Relaxed structures from a DFT study of Ir vacancy in IrAl (Pm-3m)

They can include metastable forms and reference structures, such as a clean host or a free molecule. Learned potentials proposed many of the starting structures, and made any amorphous part.

A periodic cell (Al54Ir53), relaxed in r2SCAN:
107
Lattice="8.9808 8.9808 0 8.9808 0 8.9808 8.9808 -8.9808 0" pbc="T T T"
Ir 5.991 -5.991 -0.001
Ir 8.982 -5.963 -0.001
Ir 2.992 -2.992 -0.001
Ir 5.988 -2.995 -0.001
Ir 8.982 -2.976 -0.001
Ir 11.976 -2.995 -0.001
Ir 3.019 -0.001 -0.001
Ir 6.006 -0.001 -0.001
Ir 8.982 -0.001 -0.001
Ir 11.957 -0.001 -0.001
Ir 14.944 -0.001 -0.001
Ir 2.992 2.99 -0.001
Ir 5.988 2.993 -0.001
Ir 8.982 2.975 -0.001
Ir 11.976 2.993 -0.001
Ir 5.991 5.989 -0.001
Ir 8.982 5.962 -0.001
Al 10.4 -7.563 1.418
Al 16.544 -1.419 1.418
Al 16.544 1.418 1.418
Al 10.4 7.562 1.418
Al 7.487 -4.497 1.494
Al 10.477 -4.497 1.494
Al 13.472 -4.491 1.494
Al 4.486 -1.496 1.494
Al 7.487 -1.496 1.494
Al 10.477 -1.496 1.494
Al 13.478 -1.496 1.494
Al 4.486 1.494 1.494
Al 7.487 1.494 1.494
Al 10.477 1.494 1.494
Al 13.478 1.494 1.494
Al 7.487 4.495 1.494
Al 10.477 4.495 1.494
Al 13.472 4.49 1.494
Ir 8.982 -5.991 2.99
Ir 11.967 -5.996 2.985
Ir 5.989 -2.994 2.992
Ir 8.982 -2.995 2.993
Ir 11.975 -2.994 2.992
Ir 14.977 -2.986 2.985
Ir 2.992 -0.001 2.99
Ir 5.988 -0.001 2.993
Ir 8.982 -0.001 2.975
Ir 11.976 -0.001 2.993
Ir 14.972 -0.001 2.99
Ir 17.963 -0.001 3.018
Ir 5.989 2.992 2.992
Ir 8.982 2.993 2.993
Ir 11.975 2.992 2.992
Ir 14.977 2.985 2.985
Ir 8.982 5.989 2.99
Ir 11.967 5.994 2.985
Al 13.472 -7.487 4.49
Al 10.476 -4.491 4.49
Al 13.472 -4.491 4.49
Al 16.468 -4.491 4.49
Al 7.487 -1.496 4.495
Al 10.477 -1.496 4.495
Al 13.472 -1.495 4.49
Al 16.468 -1.496 4.484
Al 19.458 -1.496 4.484
Al 7.487 1.494 4.495
Al 10.477 1.494 4.495
Al 13.472 1.494 4.49
Al 16.468 1.494 4.484
Al 19.458 1.494 4.484
Al 10.476 4.49 4.49
Al 13.472 4.49 4.49
Al 16.468 4.49 4.49
Al 13.472 7.486 4.49
Ir 11.975 -5.989 5.987
Ir 14.977 -5.996 5.995
Ir 8.982 -2.992 5.989
Ir 11.967 -2.986 5.995
Ir 14.97 -2.994 5.987
Ir 17.963 -2.995 5.986
Ir 5.991 -0.001 5.989
Ir 8.982 -0.001 5.962
Ir 11.973 -0.001 5.989
Ir 14.969 -0.001 5.986
Ir 17.963 -0.001 6.004
Ir 20.957 -0.001 5.986
Ir 8.982 2.99 5.989
Ir 11.967 2.985 5.995
Ir 14.97 2.992 5.987
Ir 17.963 2.993 5.986
Ir 11.975 5.987 5.987
Ir 14.977 5.994 5.995
Al 13.472 -4.491 7.486
Al 16.468 -4.497 7.485
Al 19.458 -4.497 7.485
Al 13.467 -1.496 7.485
Al 16.468 -1.496 7.485
Al 19.457 -1.496 7.485
Al 22.459 -1.496 7.485
Al 13.467 1.494 7.485
Al 16.468 1.494 7.485
Al 19.458 1.494 7.485
Al 22.459 1.494 7.485
Al 13.472 4.49 7.486
Al 16.468 4.495 7.485
Al 19.458 4.495 7.485
Al 16.544 -7.563 7.562
Al 10.4 -1.419 7.562
Al 10.4 1.418 7.562
Al 16.544 7.562 7.562

A periodic cell (Al54Ir53), relaxed in r2SCAN:
107
Lattice="8.9808 8.9808 0 8.9808 0 8.9808 8.9808 -8.9808 0" pbc="T T T"
Ir 5.985 -5.98 0.004
Ir 5.987 0.011 0.01
Ir 8.995 0.01 0.009
Ir 12.005 0.002 0.001
Ir 5.983 2.988 0.004
Ir 8.983 3.001 0.005
Ir 11.978 2.972 0.003
Ir 5.99 5.98 0.002
Ir 10.521 -7.934 1.046
Al 4.421 -1.433 1.44
Al 4.28 1.38 1.379
Al 10.573 7.554 1.448
Al 7.493 -4.481 1.492
Al 10.474 -4.502 1.506
Al 13.462 -4.507 1.498
Al 7.476 -1.484 1.494
Al 10.484 -1.489 1.487
Al 13.484 -1.484 1.489
Al 7.473 1.495 1.494
Al 10.483 1.492 1.491
Al 13.491 1.486 1.485
Al 16.551 1.517 1.516
Al 7.494 4.488 1.49
Al 10.474 4.502 1.481
Al 13.469 4.49 1.496
Al 16.442 -1.537 1.579
Ir 8.987 -5.982 2.998
Ir 11.963 -6.001 2.979
Ir 5.981 -2.99 2.98
Ir 8.985 -2.978 2.987
Ir 11.974 -2.986 2.985
Ir 14.957 -3.008 3.001
Ir 5.983 0.005 2.987
Ir 8.984 0.006 3
Ir 11.978 0.004 2.971
Ir 14.965 0.005 3
Ir 5.981 2.977 2.976
Ir 8.986 2.991 2.99
Ir 11.973 2.989 2.988
Ir 14.968 2.987 2.986
Ir 8.996 5.983 2.99
Ir 11.975 5.981 2.989
Ir 17.954 -0.01 3.062
Ir 20.95 -0.012 3.087
Al 13.462 -7.482 4.473
Al 10.486 -4.505 4.475
Al 13.451 -4.52 4.46
Al 16.464 -4.496 4.484
Al 7.486 -1.488 4.477
Al 10.478 -1.486 4.489
Al 13.473 -1.494 4.487
Al 16.464 -1.494 4.505
Al 19.457 -1.501 4.508
Al 7.494 1.491 4.487
Al 10.474 1.482 4.501
Al 13.469 1.497 4.489
Al 16.473 1.493 4.498
Al 19.455 1.507 4.478
Al 10.482 4.488 4.487
Al 13.463 4.475 4.474
Al 16.48 4.468 4.467
Al 13.47 7.487 4.48
Ir 14.957 -5.978 5.972
Ir 8.99 -3.009 5.971
Ir 11.993 -3.016 5.964
Ir 14.958 -2.989 5.991
Ir 17.961 -2.991 5.989
Ir 5.99 0.004 5.979
Ir 11.988 -0.007 5.957
Ir 14.961 -0.001 5.997
Ir 17.958 0 6.02
Ir 20.968 -0.002 6.019
Ir 8.996 2.991 5.982
Ir 11.975 2.99 5.98
Ir 14.962 2.981 5.99
Ir 17.966 2.988 6.002
Ir 20.955 2.986 5.994
Ir 11.978 5.985 5.984
Ir 14.949 5.958 5.957
Ir 8.977 -0.017 6.082
Al 16.442 -7.4 7.443
Al 16.389 7.391 7.39
Al 13.473 -4.492 7.486
Al 16.464 -4.475 7.485
Al 19.456 -4.471 7.479
Al 10.607 -1.521 7.459
Al 16.452 -1.487 7.493
Al 19.464 -1.487 7.493
Al 22.462 -1.49 7.49
Al 13.402 1.441 7.547
Al 16.457 1.495 7.496
Al 19.465 1.488 7.491
Al 22.465 1.49 7.496
Al 13.47 4.481 7.486
Al 16.467 4.478 7.491
Al 19.459 4.49 7.494
Al 13.394 -1.41 7.569
Al 10.573 1.449 7.553
Al 17.839 8.857 8.856
Ir 17.954 -5.918 8.97
Ir 20.95 -5.892 8.967
Ir 14.961 -2.983 8.979
Ir 17.958 -2.96 8.98
Ir 20.968 -2.96 8.978
Ir 24.065 -0.001 8.979
Ir 20.969 5.958 8.973
Ir 17.958 6.083 8.962

A periodic cell (Al54Ir53), relaxed in r2SCAN:
107
Lattice="8.9808 8.9808 0 8.9808 0 8.9808 8.9808 -8.9808 0" pbc="T T T"
Ir 5.995 -5.991 0.004
Ir 6.005 -3.003 0
Ir 8.979 -2.957 -0.001
Ir 11.978 -2.957 -0.001
Ir 14.953 -3.003 0
Ir 3.029 -2.936 -0.001
Ir 8.972 0.009 0.008
Ir 11.985 0.009 0.008
Ir 5.983 2.99 0.004
Ir 8.984 2.993 0
Ir 11.973 2.993 0
Ir 10.478 -7.996 0.983
Al 4.328 1.43 1.429
Al 16.631 1.428 1.427
Al 7.502 -4.497 1.504
Al 10.479 -4.497 1.511
Al 13.456 -4.497 1.504
Al 4.494 -1.501 1.531
Al 7.478 -1.481 1.493
Al 10.479 -1.486 1.495
Al 13.48 -1.481 1.493
Al 16.465 -1.499 1.529
Al 7.466 1.487 1.485
Al 10.479 1.493 1.492
Al 13.491 1.487 1.485
Al 7.498 4.496 1.479
Al 10.479 4.511 1.463
Al 13.46 4.496 1.479
Al 10.48 7.457 1.57
Ir 8.997 -5.999 2.98
Ir 11.961 -5.999 2.98
Ir 5.997 -3.004 2.989
Ir 8.991 -2.977 2.986
Ir 11.967 -2.977 2.986
Ir 14.962 -3.004 2.989
Ir 5.983 0.006 2.989
Ir 8.984 0.002 2.992
Ir 11.973 0.002 2.992
Ir 14.975 0.006 2.988
Ir 5.978 2.976 2.975
Ir 8.985 2.986 2.984
Ir 11.973 2.986 2.984
Ir 14.98 2.976 2.975
Ir 8.981 5.97 3.006
Ir 11.977 5.97 3.006
Ir 17.97 -0.011 3.082
Ir 20.95 -0.011 3.081
Al 13.456 -7.476 4.482
Al 10.479 -4.494 4.486
Al 13.43 -4.504 4.476
Al 16.463 -4.52 4.46
Al 7.494 -1.494 4.484
Al 13.464 -1.494 4.484
Al 16.473 -1.49 4.487
Al 19.46 -1.504 4.523
Al 7.498 1.48 4.494
Al 10.479 1.464 4.509
Al 13.46 1.48 4.494
Al 16.483 1.505 4.482
Al 19.46 1.513 4.482
Al 10.479 4.482 4.481
Al 13.476 4.461 4.46
Al 16.509 4.477 4.475
Al 13.466 7.49 4.487
Al 10.479 -1.476 4.564
Ir 14.962 -5.99 5.975
Ir 11.982 -3.009 5.971
Ir 15.008 -3.029 5.95
Ir 17.963 -2.996 5.983
Ir 8.949 0 6.043
Ir 12.01 0.001 6.044
Ir 14.986 0.001 5.977
Ir 17.96 0.001 6.023
Ir 20.959 0.001 6.023
Ir 23.933 0.001 5.977
Ir 8.981 3.007 5.968
Ir 11.977 3.007 5.968
Ir 14.978 2.991 5.975
Ir 17.972 2.988 6.002
Ir 20.948 2.988 6.002
Ir 11.975 5.985 5.983
Ir 14.931 5.952 5.951
Ir 17.957 5.973 5.971
Al 13.585 -1.612 7.368
Al 16.353 7.371 7.369
Al 16.465 -7.451 7.48
Al 13.464 -4.496 7.485
Al 16.473 -4.492 7.489
Al 19.46 -4.457 7.475
Al 16.47 -1.491 7.489
Al 19.46 -1.486 7.494
Al 22.45 -1.491 7.489
Al 13.475 1.532 7.479
Al 16.459 1.495 7.498
Al 19.46 1.496 7.494
Al 22.461 1.495 7.498
Al 10.48 1.572 7.455
Al 13.466 4.489 7.489
Al 16.475 4.485 7.485
Al 19.46 4.565 7.503
Al 9.086 -0.38 8.599
Al 11.884 -0.373 8.606
Ir 17.97 -5.898 8.968
Ir 20.95 -5.898 8.968
Ir 14.895 -0.01 8.97
Ir 24.023 -0.01 8.97
Ir 17.93 6.044 8.98
